Relaxed structures from a DFT study of TaN (P-6m2); WC-type structure, under a constant hydrostatic pressure of 8 GPa, in tension along [0001]

They can include metastable forms, forms that only their symmetry keeps from distorting, and reference structures, such as a clean host or a free molecule. Many lattices were held, and may come from another functional.

The crystal (TaN), relaxed in r2SCAN with its tensile strain held at 1% and its other strains free, under a hydrostatic pressure of 8 GPa:
{"group": "P-6m2", "cell": {"a": 2.909, "c": 2.895}, "sites": [["N", "1d", "1/3", "2/3", 0.5], ["Ta", "1a", 0, 0, 0]]}

The crystal (TaN), relaxed in r2SCAN with its tensile strain held at 2.5% and its other strains free, under a hydrostatic pressure of 8 GPa:
{"group": "P-6m2", "cell": {"a": 2.901, "c": 2.938}, "sites": [["N", "1d", "1/3", "2/3", 0.5], ["Ta", "1a", 0, 0, 0]]}

The crystal (TaN), relaxed in r2SCAN with its tensile strain held at 5% and its other strains free, under a hydrostatic pressure of 8 GPa:
{"group": "P-6m2", "cell": {"a": 2.89, "c": 3.01}, "sites": [["N", "1d", "1/3", "2/3", 0.5], ["Ta", "1a", 0, 0, 0]]}

The crystal (TaN), relaxed in r2SCAN with its tensile strain held at 7.5% and its other strains free, under a hydrostatic pressure of 8 GPa:
{"group": "P-6m2", "cell": {"a": 2.881, "c": 3.082}, "sites": [["N", "1d", "1/3", "2/3", 0.5], ["Ta", "1a", 0, 0, 0]]}

The crystal (TaN), relaxed in r2SCAN with its tensile strain held at 10% and its other strains free, under a hydrostatic pressure of 8 GPa:
{"group": "P-6m2", "cell": {"a": 2.873, "c": 3.153}, "sites": [["N", "1d", "1/3", "2/3", 0.5], ["Ta", "1a", 0, 0, 0]]}

The crystal (TaN), relaxed in r2SCAN with its tensile strain held at 12.5% and its other strains free, under a hydrostatic pressure of 8 GPa:
{"group": "P-6m2", "cell": {"a": 2.866, "c": 3.225}, "sites": [["N", "1d", "1/3", "2/3", 0.5], ["Ta", "1a", 0, 0, 0]]}

The crystal (TaN), relaxed in r2SCAN with its tensile strain held at 15% and its other strains free, under a hydrostatic pressure of 8 GPa:
{"group": "P-6m2", "cell": {"a": 2.86, "c": 3.297}, "sites": [["N", "1d", "1/3", "2/3", 0.5], ["Ta", "1a", 0, 0, 0]]}

The crystal (TaN), relaxed in r2SCAN with its tensile strain held at 17.5% and its other strains free, under a hydrostatic pressure of 8 GPa:
{"group": "P-6m2", "cell": {"a": 2.856, "c": 3.368}, "sites": [["N", "1d", "1/3", "2/3", 0.5], ["Ta", "1a", 0, 0, 0]]}

The crystal (TaN), relaxed in r2SCAN with its tensile strain held at 20% and its other strains free, under a hydrostatic pressure of 8 GPa:
{"group": "P-6m2", "cell": {"a": 2.853, "c": 3.44}, "sites": [["N", "1d", "1/3", "2/3", 0.5], ["Ta", "1a", 0, 0, 0]]}

The crystal (TaN), relaxed in r2SCAN with its tensile strain held at 22.5% and its other strains free, under a hydrostatic pressure of 8 GPa:
{"group": "P-6m2", "cell": {"a": 2.85, "c": 3.512}, "sites": [["N", "1d", "1/3", "2/3", 0.5], ["Ta", "1a", 0, 0, 0]]}

The crystal (TaN), relaxed in r2SCAN with its tensile strain held at 25% and its other strains free, under a hydrostatic pressure of 8 GPa:
{"group": "P-6m2", "cell": {"a": 2.849, "c": 3.583}, "sites": [["N", "1d", "1/3", "2/3", 0.5], ["Ta", "1a", 0, 0, 0]]}

The crystal (TaN), relaxed in r2SCAN with its tensile strain held at 27.5% and its other strains free, under a hydrostatic pressure of 8 GPa:
{"group": "P-6m2", "cell": {"a": 2.848, "c": 3.655}, "sites": [["N", "1d", "1/3", "2/3", 0.5], ["Ta", "1a", 0, 0, 0]]}

The crystal (TaN), relaxed in r2SCAN with its tensile strain held at 30% and its other strains free, under a hydrostatic pressure of 8 GPa:
{"group": "P-6m2", "cell": {"a": 2.847, "c": 3.727}, "sites": [["N", "1d", "1/3", "2/3", 0.5], ["Ta", "1a", 0, 0, 0]]}

The crystal (TaN), relaxed in r2SCAN with its tensile strain held at 35% and its other strains free, under a hydrostatic pressure of 8 GPa:
{"group": "P-6m2", "cell": {"a": 2.838, "c": 3.87}, "sites": [["N", "1d", "1/3", "2/3", 0.5], ["Ta", "1a", 0, 0, 0]]}

The crystal (TaN), relaxed in r2SCAN with its tensile strain held at 37.5% and its other strains free, under a hydrostatic pressure of 8 GPa:
{"group": "P-6m2", "cell": {"a": 2.828, "c": 3.942}, "sites": [["N", "1d", "1/3", "2/3", 0.5], ["Ta", "1a", 0, 0, 0]]}

The crystal (TaN), relaxed in r2SCAN with its tensile strain held at 32.5% and its other strains free, under a hydrostatic pressure of 8 GPa:
{"group": "P-6m2", "cell": {"a": 2.842, "c": 3.799}, "sites": [["N", "1d", "1/3", "2/3", 0.5], ["Ta", "1a", 0, 0, 0]]}

The crystal (TaN), relaxed in PBEsol with its tensile strain held at 1% and its other strains free, under a hydrostatic pressure of 8 GPa:
{"group": "P-6m2", "cell": {"a": 2.898, "c": 2.883}, "sites": [["N", "1d", "1/3", "2/3", 0.5], ["Ta", "1a", 0, 0, 0]]}

The crystal (TaN), relaxed in PBEsol with its tensile strain held at 2.5% and its other strains free, under a hydrostatic pressure of 8 GPa:
{"group": "P-6m2", "cell": {"a": 2.889, "c": 2.926}, "sites": [["N", "1d", "1/3", "2/3", 0.5], ["Ta", "1a", 0, 0, 0]]}

The crystal (TaN), relaxed in PBEsol with its tensile strain held at 5% and its other strains free, under a hydrostatic pressure of 8 GPa:
{"group": "P-6m2", "cell": {"a": 2.878, "c": 2.997}, "sites": [["N", "1d", "1/3", "2/3", 0.5], ["Ta", "1a", 0, 0, 0]]}

The crystal (TaN), relaxed in PBEsol with its tensile strain held at 7.5% and its other strains free, under a hydrostatic pressure of 8 GPa:
{"group": "P-6m2", "cell": {"a": 2.867, "c": 3.069}, "sites": [["N", "1d", "1/3", "2/3", 0.5], ["Ta", "1a", 0, 0, 0]]}

The crystal (TaN), relaxed in PBEsol with its tensile strain held at 10% and its other strains free, under a hydrostatic pressure of 8 GPa:
{"group": "P-6m2", "cell": {"a": 2.858, "c": 3.14}, "sites": [["N", "1d", "1/3", "2/3", 0.5], ["Ta", "1a", 0, 0, 0]]}

The crystal (TaN), relaxed in PBEsol with its tensile strain held at 12.5% and its other strains free, under a hydrostatic pressure of 8 GPa:
{"group": "P-6m2", "cell": {"a": 2.85, "c": 3.212}, "sites": [["N", "1d", "1/3", "2/3", 0.5], ["Ta", "1a", 0, 0, 0]]}

The crystal (TaN), relaxed in PBEsol with its tensile strain held at 15% and its other strains free, under a hydrostatic pressure of 8 GPa:
{"group": "P-6m2", "cell": {"a": 2.844, "c": 3.283}, "sites": [["N", "1d", "1/3", "2/3", 0.5], ["Ta", "1a", 0, 0, 0]]}

The crystal (TaN), relaxed in PBEsol with its tensile strain held at 17.5% and its other strains free, under a hydrostatic pressure of 8 GPa:
{"group": "P-6m2", "cell": {"a": 2.838, "c": 3.354}, "sites": [["N", "1d", "1/3", "2/3", 0.5], ["Ta", "1a", 0, 0, 0]]}

The crystal (TaN), relaxed in PBEsol with its tensile strain held at 20% and its other strains free, under a hydrostatic pressure of 8 GPa:
{"group": "P-6m2", "cell": {"a": 2.834, "c": 3.426}, "sites": [["N", "1d", "1/3", "2/3", 0.5], ["Ta", "1a", 0, 0, 0]]}

The crystal (TaN), relaxed in PBEsol with its tensile strain held at 22.5% and its other strains free, under a hydrostatic pressure of 8 GPa:
{"group": "P-6m2", "cell": {"a": 2.831, "c": 3.497}, "sites": [["N", "1d", "1/3", "2/3", 0.5], ["Ta", "1a", 0, 0, 0]]}

The crystal (TaN), relaxed in PBEsol with its tensile strain held at 25% and its other strains free, under a hydrostatic pressure of 8 GPa:
{"group": "P-6m2", "cell": {"a": 2.829, "c": 3.568}, "sites": [["N", "1d", "1/3", "2/3", 0.5], ["Ta", "1a", 0, 0, 0]]}

The crystal (TaN), relaxed in PBEsol with its tensile strain held at 27.5% and its other strains free, under a hydrostatic pressure of 8 GPa:
{"group": "P-6m2", "cell": {"a": 2.827, "c": 3.64}, "sites": [["N", "1d", "1/3", "2/3", 0.5], ["Ta", "1a", 0, 0, 0]]}

The crystal (TaN), relaxed in PBEsol with its tensile strain held at 30% and its other strains free, under a hydrostatic pressure of 8 GPa:
{"group": "P-6m2", "cell": {"a": 2.825, "c": 3.711}, "sites": [["N", "1d", "1/3", "2/3", 0.5], ["Ta", "1a", 0, 0, 0]]}

The crystal (TaN), relaxed in PBEsol with its tensile strain held at 35% and its other strains free, under a hydrostatic pressure of 8 GPa:
{"group": "P-6m2", "cell": {"a": 2.814, "c": 3.854}, "sites": [["N", "1d", "1/3", "2/3", 0.5], ["Ta", "1a", 0, 0, 0]]}

The crystal (TaN), relaxed in PBEsol with its tensile strain held at 37.5% and its other strains free, under a hydrostatic pressure of 8 GPa:
{"group": "P-6m2", "cell": {"a": 2.803, "c": 3.925}, "sites": [["N", "1d", "1/3", "2/3", 0.5], ["Ta", "1a", 0, 0, 0]]}

The crystal (TaN), relaxed in PBEsol with its tensile strain held at 32.5% and its other strains free, under a hydrostatic pressure of 8 GPa:
{"group": "P-6m2", "cell": {"a": 2.82, "c": 3.782}, "sites": [["N", "1d", "1/3", "2/3", 0.5], ["Ta", "1a", 0, 0, 0]]}

The crystal (TaN), relaxed in RPBE with its tensile strain held at 1% and its other strains free, under a hydrostatic pressure of 8 GPa:
{"group": "P-6m2", "cell": {"a": 2.934, "c": 2.922}, "sites": [["N", "1d", "1/3", "2/3", 0.5], ["Ta", "1a", 0, 0, 0]]}

The crystal (TaN), relaxed in RPBE with its tensile strain held at 2.5% and its other strains free, under a hydrostatic pressure of 8 GPa:
{"group": "P-6m2", "cell": {"a": 2.926, "c": 2.965}, "sites": [["N", "1d", "1/3", "2/3", 0.5], ["Ta", "1a", 0, 0, 0]]}

The crystal (TaN), relaxed in RPBE with its tensile strain held at 5% and its other strains free, under a hydrostatic pressure of 8 GPa:
{"group": "P-6m2", "cell": {"a": 2.916, "c": 3.037}, "sites": [["N", "1d", "1/3", "2/3", 0.5], ["Ta", "1a", 0, 0, 0]]}

The crystal (TaN), relaxed in RPBE with its tensile strain held at 7.5% and its other strains free, under a hydrostatic pressure of 8 GPa:
{"group": "P-6m2", "cell": {"a": 2.906, "c": 3.11}, "sites": [["N", "1d", "1/3", "2/3", 0.5], ["Ta", "1a", 0, 0, 0]]}

The crystal (TaN), relaxed in RPBE with its tensile strain held at 10% and its other strains free, under a hydrostatic pressure of 8 GPa:
{"group": "P-6m2", "cell": {"a": 2.898, "c": 3.182}, "sites": [["N", "1d", "1/3", "2/3", 0.5], ["Ta", "1a", 0, 0, 0]]}

The crystal (TaN), relaxed in RPBE with its tensile strain held at 12.5% and its other strains free, under a hydrostatic pressure of 8 GPa:
{"group": "P-6m2", "cell": {"a": 2.892, "c": 3.254}, "sites": [["N", "1d", "1/3", "2/3", 0.5], ["Ta", "1a", 0, 0, 0]]}

The crystal (TaN), relaxed in RPBE with its tensile strain held at 15% and its other strains free, under a hydrostatic pressure of 8 GPa:
{"group": "P-6m2", "cell": {"a": 2.887, "c": 3.327}, "sites": [["N", "1d", "1/3", "2/3", 0.5], ["Ta", "1a", 0, 0, 0]]}

The crystal (TaN), relaxed in RPBE with its tensile strain held at 17.5% and its other strains free, under a hydrostatic pressure of 8 GPa:
{"group": "P-6m2", "cell": {"a": 2.882, "c": 3.399}, "sites": [["N", "1d", "1/3", "2/3", 0.5], ["Ta", "1a", 0, 0, 0]]}

The crystal (TaN), relaxed in RPBE with its tensile strain held at 20% and its other strains free, under a hydrostatic pressure of 8 GPa:
{"group": "P-6m2", "cell": {"a": 2.879, "c": 3.471}, "sites": [["N", "1d", "1/3", "2/3", 0.5], ["Ta", "1a", 0, 0, 0]]}

The crystal (TaN), relaxed in RPBE with its tensile strain held at 22.5% and its other strains free, under a hydrostatic pressure of 8 GPa:
{"group": "P-6m2", "cell": {"a": 2.877, "c": 3.543}, "sites": [["N", "1d", "1/3", "2/3", 0.5], ["Ta", "1a", 0, 0, 0]]}

The crystal (TaN), relaxed in RPBE with its tensile strain held at 25% and its other strains free, under a hydrostatic pressure of 8 GPa:
{"group": "P-6m2", "cell": {"a": 2.876, "c": 3.616}, "sites": [["N", "1d", "1/3", "2/3", 0.5], ["Ta", "1a", 0, 0, 0]]}

The crystal (TaN), relaxed in RPBE with its tensile strain held at 27.5% and its other strains free, under a hydrostatic pressure of 8 GPa:
{"group": "P-6m2", "cell": {"a": 2.874, "c": 3.688}, "sites": [["N", "1d", "1/3", "2/3", 0.5], ["Ta", "1a", 0, 0, 0]]}

The crystal (TaN), relaxed in RPBE with its tensile strain held at 30% and its other strains free, under a hydrostatic pressure of 8 GPa:
{"group": "P-6m2", "cell": {"a": 2.874, "c": 3.76}, "sites": [["N", "1d", "1/3", "2/3", 0.5], ["Ta", "1a", 0, 0, 0]]}

The crystal (TaN), relaxed in RPBE with its tensile strain held at 35% and its other strains free, under a hydrostatic pressure of 8 GPa:
{"group": "P-6m2", "cell": {"a": 2.867, "c": 3.905}, "sites": [["N", "1d", "1/3", "2/3", 0.5], ["Ta", "1a", 0, 0, 0]]}

The crystal (TaN), relaxed in RPBE with its tensile strain held at 37.5% and its other strains free, under a hydrostatic pressure of 8 GPa:
{"group": "P-6m2", "cell": {"a": 2.856, "c": 3.977}, "sites": [["N", "1d", "1/3", "2/3", 0.5], ["Ta", "1a", 0, 0, 0]]}

The crystal (TaN), relaxed in RPBE with its tensile strain held at 32.5% and its other strains free, under a hydrostatic pressure of 8 GPa:
{"group": "P-6m2", "cell": {"a": 2.87, "c": 3.833}, "sites": [["N", "1d", "1/3", "2/3", 0.5], ["Ta", "1a", 0, 0, 0]]}
